Relaxed structures from a DFT study of these cases:
- an O vacancy near the interface of amorphous Al2O3 on amorphous InGaZnO4
- an O vacancy with added F near the interface of amorphous Al2O3 on amorphous InGaZnO4

They can include metastable forms and reference structures, such as a clean host or a free molecule. Learned potentials proposed many of the starting structures, and made any amorphous part.

A periodic cell (Al52Ga20In20O158Zn20), relaxed in r2SCAN:
270
Lattice="11 0 0 0 11 0 0 0 25.6374" pbc="T T T"
O 7.586 9.506 0.244
O 0.29 9.933 0.236
Ga 8.273 3.753 0.31
In 2.563 3.964 0.478
Zn 6.877 0.274 0.583
O 5.712 7.187 0.648
Zn 3.605 0.536 0.679
Ga 5.69 5.306 1.102
O 8.96 5.335 1.062
In 10.943 6.151 1.147
In 3.58 7.519 1.075
O 1.394 7.719 1.117
In 9.419 9.104 1.107
O 5.892 3.252 1.186
O 3.833 5.4 1.308
O 3.365 9.758 1.522
O 3.096 2.225 1.588
O 9.037 2.665 1.617
Zn 10.941 2.893 1.648
O 0.405 0.979 1.743
Zn 1.496 9.641 1.836
O 5.642 0.325 2.127
O 0.901 4.473 2.167
Ga 5.817 2.084 2.56
O 9.694 7.511 2.551
O 8.863 10.499 2.638
O 6.405 5.566 2.89
Zn 8.463 5.774 2.93
Ga 10.439 0.292 3.14
O 4.359 7.719 3.099
Ga 2.892 1.999 3.376
In 4.415 9.901 3.368
Zn 8.803 2.804 3.531
O 0.484 9.712 3.521
O 1.139 6.717 3.718
O 7.132 1.913 3.865
O 4.624 2.654 3.883
Ga 1.372 4.855 3.937
O 2.975 0.305 4.02
Zn 5.041 4.665 4.04
Ga 10.804 7.962 3.98
O 9.254 4.51 4.242
O 1.69 2.965 4.318
Zn 2.946 7.133 4.308
In 6.099 7.347 4.307
O 6.174 9.425 4.357
In 7.621 10.895 4.443
O 10.058 1.47 4.473
O 3.233 5.179 4.553
Zn 1.733 10.198 5.017
O 7.971 6.935 5.069
O 3.094 8.842 5.188
Ga 5.735 2.297 5.51
O 6.204 4.106 5.544
Zn 0.06 2.795 5.571
O 0.788 4.775 5.807
O 10.723 8.06 5.785
O 8.934 10.108 5.848
In 8.21 4.985 5.955
O 6.599 0.811 6.136
O 5.177 6.79 6.164
In 2.762 3.897 6.251
O 4.124 2.204 6.556
Zn 0.282 6.398 6.645
In 8.744 8.194 6.734
O 0.996 10.635 6.758
In 3.997 8.273 6.963
In 9.942 0.399 7.103
O 1.426 2.423 7.074
O 9.663 2.531 7.093
Zn 2.749 0.835 7.258
O 9.433 6.202 7.373
Zn 5.61 5.389 7.515
O 1.824 7.449 7.54
O 4.109 10.332 7.654
O 7.401 4.455 7.829
Ga 0.915 9.063 7.77
O 3.91 4.492 7.902
O 7.022 8.727 7.916
In 6.296 10.786 7.948
O 8.332 0.359 8.524
In 8 2.559 8.523
Ga 4.391 2.767 8.453
O 10.207 8.874 8.466
O 5.996 1.859 8.71
In 0.215 3.041 8.671
Zn 8.571 5.532 9.033
O 4.194 7.973 9.047
O 10.851 0.98 9.192
O 3.121 1.565 9.2
O 1.906 9.642 9.296
Zn 2.282 7.128 9.421
O 6.01 5.907 9.511
Ga 3.786 9.735 9.544
O 9.48 3.844 9.633
In 6.366 7.95 9.739
Zn 1.543 0.422 9.879
O 5.573 10.207 10.004
O 1.476 3.785 10.103
Ga 10.142 7.995 10.113
O 8.556 7.013 10.329
O 4.615 3.385 10.369
In 9.304 0.311 10.456
O 0.586 6.939 10.485
Zn 5.963 1.792 10.723
O 7.916 1.873 10.688
Ga 4.865 5.165 10.723
O 3.168 6.191 10.84
Ga 2.872 2.74 10.902
O 9.798 9.481 11.295
O 2.068 1.174 11.541
O 3.354 9.317 11.58
In 9.172 3.231 11.675
In 1.339 5.214 11.695
O 5.776 8.148 11.802
Zn 5.171 10.277 12.021
Ga 4.082 7.312 12.099
Zn 8.598 6.175 12.185
O 5.112 1.192 12.268
O 10.193 1.363 12.29
O 7.73 4.521 12.427
O 2.733 3.756 12.453
O 10.406 4.736 12.503
O 5.049 5.724 12.469
Ga 1.019 1.357 12.968
Ga 2.116 9.232 12.979
Ga 9.708 9.092 13.118
O 8.345 7.827 13.206
O 0.399 8.313 13.367
O 2.954 7.633 13.517
Ga 6.559 8.156 13.523
Zn 4.089 4.426 13.654
O 7.635 2.073 13.771
O 6.113 9.926 13.777
Ga 5.772 1.744 13.909
O 1.549 10.761 13.862
O 1.322 5.425 14.024
Al 7.409 3.981 14.101
O 0.549 2.565 14.246
O 5.673 3.555 14.274
Al 10.736 4.505 14.33
In 9.464 1.475 14.497
Al 0.632 7.008 14.541
O 9.549 10.34 14.451
O 9.178 3.701 14.875
O 10.077 6.247 14.898
O 5.467 7.592 14.897
O 7.25 5.579 15.032
O 3.436 9.473 15.172
Al 5.097 10.238 15.191
O 4.983 0.926 15.274
O 3.946 5.745 15.35
Al 3.564 7.59 15.292
Al 2.015 10.484 15.645
O 2.814 3.519 15.712
Al 2.155 5.211 15.738
Al 5.731 6.084 15.926
Al 8.603 6.4 15.918
O 1.805 7.061 15.851
Al 1.218 2.558 16.021
O 0.407 4.264 16.147
Al 9.684 9.72 16.142
O 8.733 8.192 16.185
O 2.12 1.072 16.273
O 0.473 9.752 16.343
O 10.411 1.844 16.472
Al 9.646 3.503 16.716
O 5.654 9.607 16.752
O 8.243 10.53 16.846
Al 3.983 3.741 17.023
O 5.564 4.579 17.07
Al 7.262 8.884 17.086
O 7.878 2.649 17.172
O 8.755 5.066 17.159
O 6.823 6.936 17.214
O 3.923 7.631 17.223
O 2.806 10.194 17.629
Al 7.187 4.194 17.654
O 2.593 5.11 17.68
Al 7.87 0.992 17.809
Al 4.273 9.248 17.804
O 4.157 2.325 18.023
O 1.446 2.627 18.021
Al 2.601 1.12 18.09
Al 1.008 9.619 18.081
Al 2.703 6.848 18.23
O 10.198 3.506 18.513
O 1.386 7.966 18.522
O 6.37 0.573 18.64
Al 1.093 4.322 18.561
Al 10.845 1.815 18.71
O 0.108 5.773 18.748
O 10.24 9.184 18.65
O 0.91 0.26 18.805
O 9.294 0.895 18.883
O 7.134 8.795 18.85
Al 7.25 6.973 19.023
Al 9.413 5.074 19.188
Al 10.708 7.476 19.23
O 7.458 4.753 19.3
O 8.973 6.851 19.277
Al 5.073 1.62 19.444
O 4.631 9.332 19.59
Al 9.435 10.344 19.733
O 3.361 0.886 19.792
O 3.452 6.738 19.849
Al 6.401 10.103 19.888
O 5.991 6.5 20.212
O 1.857 4.29 20.269
O 5.992 2.869 20.425
O 0.469 1.942 20.459
Al 0.983 0.215 20.719
Al 6.179 4.713 20.727
Al 4.859 7.803 20.71
O 7.978 10.443 20.67
O 2.088 9.778 20.809
O 5.52 0.438 20.9
O 9.787 4.76 20.917
Al 3.769 10.511 20.906
Al 2.94 5.519 21
O 0.131 7.478 20.957
O 10.47 10.379 21.11
Al 1.317 3.055 21.454
O 6.214 8.855 21.471
O 4.386 4.647 21.568
Al 6.599 1.726 21.802
Al 0.062 5.818 21.811
Al 1.667 8.196 21.752
O 3.625 8.239 21.971
O 1.839 6.3 22.133
O 8.269 2.393 22.232
Al 7.588 9.688 22.209
O 7.2 4.936 22.253
Al 8.872 4.238 22.366
O 1.031 0.492 22.53
O 2.723 2.505 22.455
O 0.452 4.014 22.624
O 3.845 10.939 22.73
Al 4.157 3.46 22.884
Al 10.625 10.276 22.892
O 9.064 9.114 23.015
O 6.964 0.165 23.053
O 5.632 2.514 23.091
O 9.79 5.983 23.078
Al 2.49 0.908 23.306
O 0.771 8.868 23.262
O 5.036 6.455 23.563
Al 4.149 7.918 23.615
Al 6.589 5.785 23.701
Al 5.32 10.843 23.714
Al 9.279 7.495 23.777
Al 8.707 1.76 23.852
O 10.007 0.568 24.175
O 9.312 3.577 24.183
O 7.581 7.192 24.2
O 5.363 9.141 24.249
Al 0.095 3.955 24.322
O 4.053 3.542 24.655
O 2.83 8.041 24.74
O 2.167 0.579 24.966
Al 5.713 2.713 24.987
Al 1.052 8.407 25.008
O 5.165 0.884 25.137
O 6.679 4.615 25.069
O 7.5 1.986 25.156
O 0.993 5.173 25.196
O 10.263 7.693 25.242
Al 6.565 8.246 25.217
O 0.568 2.602 25.348
Al 0.463 0.767 25.512

A periodic cell (Al52FGa20In20O158Zn20, net moment 1 μB), relaxed in r2SCAN:
271
Lattice="11 0 0 0 11 0 0 0 25.6374" pbc="T T T"
Ga 8.29 3.769 0.111
O 7.562 9.389 0.162
O 0.265 9.891 0.241
In 2.68 3.965 0.434
Zn 3.486 0.549 0.637
O 5.768 7.284 0.739
Zn 6.537 10.844 0.723
In 3.631 7.568 1.048
In 9.382 9.052 1.032
Ga 5.735 5.377 1.094
O 1.445 7.711 1.106
O 5.811 3.225 1.183
O 9.004 5.23 1.225
In 0.036 6.135 1.194
O 3.88 5.431 1.252
O 2.996 2.209 1.623
Zn 0.131 2.88 1.591
O 9.169 3.033 1.627
O 3.344 9.836 1.596
O 0.247 0.962 1.685
Zn 1.468 9.618 1.824
O 0.965 4.474 2.2
O 5.718 0.248 2.409
O 9.673 7.497 2.524
O 8.795 10.494 2.513
Ga 5.872 2.091 2.558
O 6.41 5.555 2.888
Ga 10.356 0.243 3.111
Zn 8.461 5.84 3.085
O 4.296 7.706 3.095
Ga 2.87 2.031 3.442
O 0.428 9.705 3.495
In 4.25 9.873 3.521
Zn 8.925 2.868 3.574
O 7.289 1.975 3.701
O 1.075 6.709 3.688
O 4.645 2.641 3.878
Zn 5.023 4.663 3.995
Ga 1.364 4.866 3.986
Ga 10.752 7.961 3.97
O 2.877 0.359 4.146
In 7.393 10.873 4.163
O 9.385 4.54 4.322
Zn 2.889 7.108 4.277
In 6.023 7.314 4.312
O 1.658 3.002 4.389
O 10.14 1.442 4.491
O 6.016 9.372 4.499
O 3.235 5.173 4.564
O 7.927 6.859 5.01
O 2.951 8.824 5.145
Zn 1.597 10.186 5.058
O 6.205 4.164 5.527
O 8.774 10.065 5.539
Ga 5.644 2.397 5.563
Zn 0.122 2.967 5.685
O 10.64 8.098 5.765
O 6.57 0.893 5.925
O 0.864 4.925 5.901
In 8.287 4.948 6.024
O 5.048 6.806 6.141
In 2.777 4.051 6.404
In 9.768 0.563 6.537
O 4.084 2.31 6.602
In 8.67 8.224 6.627
O 0.824 10.743 6.749
Zn 0.283 6.535 6.766
O 9.664 2.661 7.006
In 3.875 8.291 6.955
Zn 2.683 0.923 7.142
O 1.452 2.541 7.206
O 4.129 10.396 7.322
Zn 5.64 5.411 7.421
O 9.4 6.285 7.414
O 1.728 7.684 7.627
In 6.342 10.816 7.671
O 7.395 4.446 7.841
O 7.019 8.796 7.802
Ga 0.798 9.294 7.934
O 3.993 4.499 8.032
O 8.411 0.421 8.175
In 8.056 2.559 8.549
O 6.043 1.879 8.646
Ga 4.378 2.712 8.589
O 10.097 9.036 8.641
In 0.221 3.06 8.843
O 3.3 1.165 9.127
Zn 8.523 5.522 9.074
O 4.182 8.32 9.058
Ga 3.861 10.212 9.237
O 5.914 6.118 9.298
O 1.94 9.762 9.369
O 10.924 1.089 9.485
Zn 2.246 7.581 9.595
O 9.416 3.807 9.667
In 6.299 8.154 9.686
O 5.69 10.388 9.8
O 1.672 3.919 10.025
In 9.331 10.942 10.048
Zn 1.617 0.516 10.126
Ga 9.978 7.917 10.183
O 8.309 7.08 10.254
O 4.509 3.42 10.403
Ga 4.693 5.284 10.378
O 0.476 6.925 10.393
Zn 6.081 1.247 10.568
O 8.03 1.522 10.601
O 3.203 6.405 10.773
Ga 2.846 3.02 11.219
O 9.751 9.382 11.346
In 1.167 5.332 11.636
O 2.132 1.413 11.695
In 9.157 2.83 11.787
O 3.394 9.357 11.815
O 5.438 5.928 12.039
Zn 7.535 6.296 12.015
Ga 4.232 7.51 11.978
O 5.904 8.489 11.97
O 5.188 1.215 12.244
O 10.937 3.66 12.28
O 8.102 4.537 12.406
Zn 4.988 10.321 12.45
O 2.811 4.25 12.554
O 10.072 1.026 12.775
Ga 0.892 1.256 13.039
O 8.312 7.768 13.24
Ga 9.793 8.981 13.175
Ga 2.277 9.094 13.298
Zn 4.333 4.901 13.445
O 0.531 8.277 13.431
O 3.245 7.334 13.491
Ga 5.907 2.03 13.694
O 0.522 5.627 13.654
O 7.764 2.173 13.752
Ga 6.702 8.451 13.793
O 1.537 10.741 13.864
O 5.857 3.839 14.021
Al 0.048 3.991 14.087
Al 7.735 4.053 14.065
O 6.272 10.21 14.081
O 0.982 2.503 14.328
Al 0.623 6.993 14.677
O 9.486 9.928 14.703
In 9.257 1.05 14.852
O 9.414 3.773 14.855
O 7.473 5.578 15.033
O 3.143 9.236 15.062
O 5.729 7.583 15.197
O 4.121 5.692 15.342
Al 3.651 7.507 15.311
O 5.285 1.442 15.369
Al 1.97 10.442 15.593
O 1.982 6.78 15.733
O 10.216 7.236 15.688
Al 6.188 10.946 15.705
O 3.063 3.403 15.809
Al 5.827 5.664 15.809
Al 1.406 2.517 16.068
O 0.664 4.271 16.056
Al 2.442 5.049 16.073
Al 8.64 6.484 16.065
Al 9.845 8.973 16.216
O 7.787 0.369 16.298
O 2.247 0.988 16.287
O 0.54 9.64 16.334
Al 4.576 2.756 16.404
O 8.164 8.225 16.369
O 10.551 1.88 16.469
Al 9.789 3.554 16.681
O 5.52 9.707 16.743
O 5.739 4.081 16.762
Al 6.489 8.188 16.913
O 8.911 5.126 17.206
O 8.062 2.797 17.294
O 3.973 7.652 17.294
O 6.631 6.362 17.36
Al 7.255 4.309 17.642
O 2.781 10.161 17.692
O 2.519 5.195 17.848
Al 7.836 1.173 17.944
O 4.248 1.956 17.922
Al 4.229 9.298 17.851
O 1.538 2.565 18.042
Al 1.059 9.563 18.031
Al 2.628 1.036 18.12
Al 2.759 6.851 18.336
O 10.177 9.028 18.385
O 10.314 3.485 18.495
O 1.394 7.926 18.539
O 6.317 0.446 18.579
O 9.4 0.649 18.574
Al 10.874 1.745 18.569
Al 1.166 4.273 18.643
O 6.679 8.474 18.7
O 0.899 0.175 18.797
O 0.121 5.707 18.904
Al 7.196 6.778 19.132
Al 9.443 5.011 19.217
Al 10.705 7.404 19.203
O 8.941 6.821 19.3
O 7.426 4.751 19.35
Al 5.035 1.516 19.47
Al 9.488 10.213 19.558
O 4.538 9.344 19.653
Al 6.358 9.978 19.771
O 3.331 0.861 19.886
O 3.469 6.715 19.956
F 7.827 1.815 20.052
O 1.917 4.226 20.346
O 0.445 1.903 20.405
O 5.952 6.428 20.369
O 8.008 10.042 20.421
O 5.675 2.939 20.46
Al 0.951 0.192 20.672
Al 4.837 7.783 20.735
Al 6.108 4.687 20.79
O 2.041 9.749 20.833
O 5.636 0.383 20.91
O 9.753 4.684 20.942
O 0.113 7.504 20.924
Al 3.721 10.448 20.941
O 10.434 10.329 21.008
Al 2.946 5.476 21.102
Al 6.781 1.816 21.487
Al 1.281 2.986 21.457
O 6.173 8.805 21.499
Al 0.048 5.802 21.733
Al 1.642 8.163 21.737
O 4.381 4.686 21.815
O 3.597 8.254 21.985
O 1.794 6.304 22.137
Al 7.632 9.578 22.084
O 7.154 4.866 22.31
O 8.274 2.445 22.409
Al 8.89 4.223 22.449
O 0.953 0.452 22.501
O 2.689 2.417 22.465
O 0.46 3.984 22.622
O 3.83 10.918 22.73
Al 4.207 3.237 22.828
Al 10.598 10.205 22.809
O 9.091 9.051 22.943
O 7.228 0.091 23.05
O 5.613 2.118 23.047
O 9.827 6.038 22.98
Al 2.423 0.826 23.275
O 0.753 8.836 23.258
Al 5.428 0.12 23.549
Al 4.177 8.181 23.616
Al 6.597 5.805 23.698
Al 9.342 7.478 23.748
Al 8.428 1.327 23.772
O 5.199 6.791 23.799
O 9.941 0.441 24.156
O 9.354 3.905 24.246
O 7.677 7.132 24.21
O 5.419 9.361 24.204
Al 0.126 3.959 24.316
O 4.143 3.43 24.605
O 2.866 8.191 24.762
O 2.091 0.525 24.94
Al 6.487 8.167 25.039
Al 1.064 8.411 24.999
O 7.534 2.057 25.145
Al 5.743 2.625 25.064
O 6.666 4.684 25.119
O 5.204 0.832 25.244
O 1.076 5.121 25.234
O 0.51 2.543 25.287
O 10.3 7.619 25.252
Al 0.357 0.721 25.442

A periodic cell (Al52FGa20In20O158Zn20, net moment 1 μB), relaxed in r2SCAN:
271
Lattice="11 0 0 0 11 0 0 0 25.6374" pbc="T T T"
O 7.597 9.512 0.213
Ga 8.326 3.809 0.346
O 0.28 9.932 0.258
In 2.635 3.953 0.445
Zn 6.913 0.253 0.645
Zn 3.572 0.541 0.626
O 5.74 7.277 0.683
In 3.604 7.552 1.042
Ga 5.726 5.368 1.06
O 1.415 7.731 1.124
In 9.411 9.099 1.056
O 5.863 3.26 1.171
O 8.98 5.379 1.153
In 10.974 6.161 1.17
O 3.868 5.42 1.263
O 3.11 2.211 1.62
O 9.121 2.7 1.626
Zn 0.026 2.915 1.633
O 3.351 9.844 1.594
O 0.433 0.989 1.749
Zn 1.477 9.65 1.845
O 0.952 4.494 2.193
O 5.839 0.3 2.358
O 8.816 10.613 2.481
Ga 5.813 2.138 2.557
O 9.657 7.584 2.56
O 6.394 5.582 2.87
Zn 8.469 5.856 2.998
Ga 10.386 0.325 3.087
O 4.29 7.718 3.079
Ga 2.848 2.04 3.414
Zn 8.861 2.897 3.511
O 0.423 9.754 3.515
In 4.286 9.9 3.475
O 1.04 6.733 3.732
O 7.164 2.111 3.828
O 4.6 2.7 3.879
Zn 4.985 4.706 3.955
Ga 1.341 4.885 3.978
Ga 10.743 8.019 3.993
In 7.379 10.93 4.109
O 2.93 0.385 4.162
Zn 2.865 7.141 4.243
O 9.363 4.556 4.294
In 6.025 7.333 4.275
O 1.657 3.014 4.386
O 10.122 1.483 4.499
O 6.028 9.396 4.47
O 3.209 5.209 4.569
O 7.922 6.889 4.998
Zn 1.626 10.229 5.04
O 2.952 8.845 5.128
Ga 5.709 2.428 5.487
O 6.153 4.242 5.54
O 8.753 10.06 5.475
Zn 0.121 2.973 5.673
O 10.644 8.139 5.804
O 6.583 0.902 5.935
O 0.851 4.912 5.906
In 8.261 4.982 5.977
O 5.068 6.835 6.123
In 2.793 4.05 6.376
In 9.759 0.552 6.463
O 4.136 2.334 6.592
In 8.643 8.23 6.579
Zn 0.263 6.527 6.738
O 0.819 10.758 6.737
In 3.863 8.286 6.921
Zn 2.719 0.941 7.102
O 9.723 2.632 7.052
O 1.489 2.549 7.22
Zn 5.635 5.38 7.348
O 4.126 10.395 7.301
O 9.382 6.292 7.406
O 1.725 7.671 7.611
In 6.332 10.809 7.642
O 7.414 4.404 7.804
O 7.037 8.807 7.802
Ga 0.792 9.281 7.876
O 8.419 0.403 8.116
O 3.982 4.51 8.057
In 8.059 2.524 8.513
Ga 4.389 2.701 8.557
O 6.048 1.861 8.662
O 10.111 9.043 8.661
In 0.2 3.039 8.823
Zn 8.509 5.489 9.044
O 4.174 8.306 9.034
O 3.305 1.159 9.122
O 5.935 6.107 9.241
Ga 3.852 10.206 9.201
O 1.936 9.758 9.336
O 10.912 1.116 9.589
Zn 2.253 7.609 9.567
O 9.376 3.752 9.706
In 6.294 8.139 9.65
O 5.673 10.356 9.784
In 9.347 10.857 9.941
Zn 1.625 0.509 10.11
O 1.582 3.889 10.126
O 8.32 7.046 10.244
Ga 9.984 7.889 10.178
Ga 4.689 5.27 10.284
O 4.491 3.411 10.389
O 0.503 6.934 10.4
Zn 6.063 1.193 10.548
O 8.016 1.389 10.579
O 3.205 6.391 10.743
Ga 2.855 3 11.22
O 9.755 9.36 11.339
In 1.292 5.418 11.646
O 2.14 1.394 11.704
In 9.065 2.705 11.763
O 3.386 9.324 11.822
O 5.455 5.895 11.974
Zn 7.534 6.272 11.982
Ga 4.249 7.49 11.954
O 5.906 8.469 11.96
O 5.183 1.193 12.233
O 10.788 3.727 12.355
O 8.209 4.536 12.414
Zn 4.985 10.297 12.438
O 2.81 4.229 12.573
O 10.128 1.07 12.793
Ga 0.955 1.178 13.081
O 8.305 7.735 13.222
Ga 9.787 8.935 13.15
Ga 2.284 9.05 13.309
Zn 4.365 4.897 13.41
O 0.533 8.243 13.423
O 3.255 7.268 13.46
O 0.453 5.613 13.603
Ga 5.917 2.008 13.673
O 7.784 2.152 13.698
Ga 6.703 8.43 13.784
O 1.558 10.689 13.913
O 5.896 3.826 13.958
Al 7.758 4.045 14.063
O 6.271 10.189 14.07
Al 0.042 4.008 14.215
O 1.007 2.524 14.274
Al 0.597 6.965 14.671
O 9.494 9.903 14.668
In 9.267 1.021 14.841
O 9.391 3.744 14.895
O 7.477 5.568 15.012
O 3.153 9.178 15.048
O 5.725 7.557 15.182
O 4.137 5.653 15.329
Al 3.659 7.46 15.296
O 5.303 1.432 15.352
O 1.981 6.732 15.68
O 10.195 7.2 15.684
Al 2.008 10.382 15.66
Al 6.182 10.92 15.699
O 3.074 3.374 15.81
Al 5.84 5.641 15.802
O 0.689 4.273 15.995
Al 1.408 2.504 16.056
Al 2.467 5.023 16.072
Al 8.611 6.463 16.096
Al 9.837 8.95 16.189
O 7.794 0.339 16.269
O 2.237 0.976 16.274
O 0.525 9.603 16.339
O 10.549 1.875 16.425
Al 4.58 2.722 16.41
O 8.156 8.222 16.355
Al 9.714 3.488 16.723
O 5.748 4.051 16.739
O 5.494 9.68 16.719
Al 6.478 8.171 16.901
O 8.886 5.082 17.207
O 8.037 2.751 17.322
O 6.65 6.337 17.334
O 3.952 7.609 17.277
O 2.755 10.123 17.622
Al 7.235 4.273 17.668
O 2.502 5.178 17.843
Al 4.208 9.258 17.841
Al 7.835 1.108 17.931
O 4.25 1.921 17.919
O 1.521 2.565 18.025
Al 1.026 9.539 18.049
Al 2.617 1.026 18.122
Al 2.747 6.829 18.354
O 10.185 9.021 18.423
O 6.322 0.408 18.547
O 10.296 3.461 18.502
O 9.412 0.634 18.56
Al 10.88 1.733 18.612
O 1.386 7.907 18.552
Al 1.151 4.267 18.664
O 6.644 8.438 18.672
O 0.91 0.167 18.79
O 0.095 5.699 18.866
Al 7.173 6.76 19.139
Al 9.427 5.012 19.221
Al 10.691 7.39 19.231
O 8.921 6.815 19.281
O 7.436 4.729 19.359
Al 5.048 1.491 19.481
O 4.498 9.294 19.625
Al 9.482 10.213 19.584
Al 6.333 9.93 19.76
O 3.287 0.853 19.871
O 3.427 6.696 19.974
F 7.842 1.591 20.194
O 5.907 6.38 20.331
O 0.444 1.897 20.406
O 1.866 4.227 20.366
O 7.996 9.946 20.386
O 5.739 2.877 20.452
Al 0.975 0.184 20.682
Al 4.811 7.748 20.748
O 5.542 0.308 20.842
Al 6.084 4.638 20.81
O 2.043 9.738 20.833
Al 3.747 10.449 20.937
O 9.751 4.735 20.953
O 0.086 7.476 20.962
O 10.43 10.358 21.026
Al 2.917 5.463 21.124
Al 1.263 2.971 21.485
O 6.16 8.761 21.465
Al 6.794 1.69 21.616
O 4.355 4.635 21.752
Al 0.029 5.795 21.804
Al 1.639 8.171 21.765
O 3.579 8.246 21.998
Al 7.599 9.588 22.075
O 1.773 6.291 22.177
O 7.146 4.919 22.311
O 8.284 2.523 22.409
Al 8.855 4.276 22.438
O 0.974 0.473 22.498
O 2.679 2.433 22.484
O 0.411 3.962 22.646
O 3.851 10.926 22.734
Al 10.586 10.256 22.837
O 7.113 0.132 22.887
Al 4.192 3.263 22.856
O 9.071 9.086 22.965
O 5.628 2.22 23.066
O 9.765 5.96 23.088
Al 2.451 0.826 23.281
O 0.747 8.871 23.263
Al 5.43 0.035 23.601
Al 4.176 8.08 23.627
Al 6.559 5.826 23.72
O 5.049 6.601 23.692
Al 9.288 7.492 23.77
Al 8.737 1.783 23.928
O 10.024 0.567 24.202
O 7.596 7.209 24.201
O 5.417 9.282 24.198
O 9.363 3.611 24.337
Al 0.139 3.949 24.354
O 4.123 3.458 24.627
O 2.85 8.174 24.765
O 2.147 0.516 24.946
Al 5.752 2.653 25.016
Al 1.055 8.437 25.007
O 6.713 4.666 25.106
O 5.226 0.841 25.221
O 7.517 1.98 25.214
O 1.039 5.171 25.221
O 10.285 7.68 25.234
Al 6.548 8.293 25.154
O 0.662 2.594 25.357
Al 0.457 0.758 25.505
